Relaxed crystal structures

CuTi31N32 (Pm-3m), no spin, relaxed in r2SCAN:
{"group": "Pm-3m", "cell": {"a": 8.466}, "sites": [["Cu", "1a", 0, 0, 0], ["Ti", "1b", 0.5, 0.5, 0.5], ["Ti", "3c", 0, 0.5, 0.5], ["Ti", "3d", 0.5, 0, 0], ["Ti", "12i", 0, 0.2482, 0.2482], ["Ti", "12j", 0.5, 0.249, 0.249], ["N", "6e", 0.2556, 0, 0], ["N", "6f", 0.2496, 0.5, 0.5], ["N", "12h", 0.2491, 0.5, 0], ["N", "8g", 0.2501, 0.2501, 0.2501]]}

CuHf31N32 (Pm-3m), no spin, relaxed in r2SCAN:
{"group": "Pm-3m", "cell": {"a": 9.044}, "sites": [["Cu", "1a", 0, 0, 0], ["Hf", "1b", 0.5, 0.5, 0.5], ["Hf", "3c", 0, 0.5, 0.5], ["Hf", "3d", 0.5, 0, 0], ["Hf", "12i", 0, 0.2472, 0.2472], ["Hf", "12j", 0.5, 0.2488, 0.2488], ["N", "6e", 0.2537, 0, 0], ["N", "6f", 0.2495, 0.5, 0.5], ["N", "12h", 0.2488, 0.5, 0], ["N", "8g", 0.2501, 0.2501, 0.2501]]}
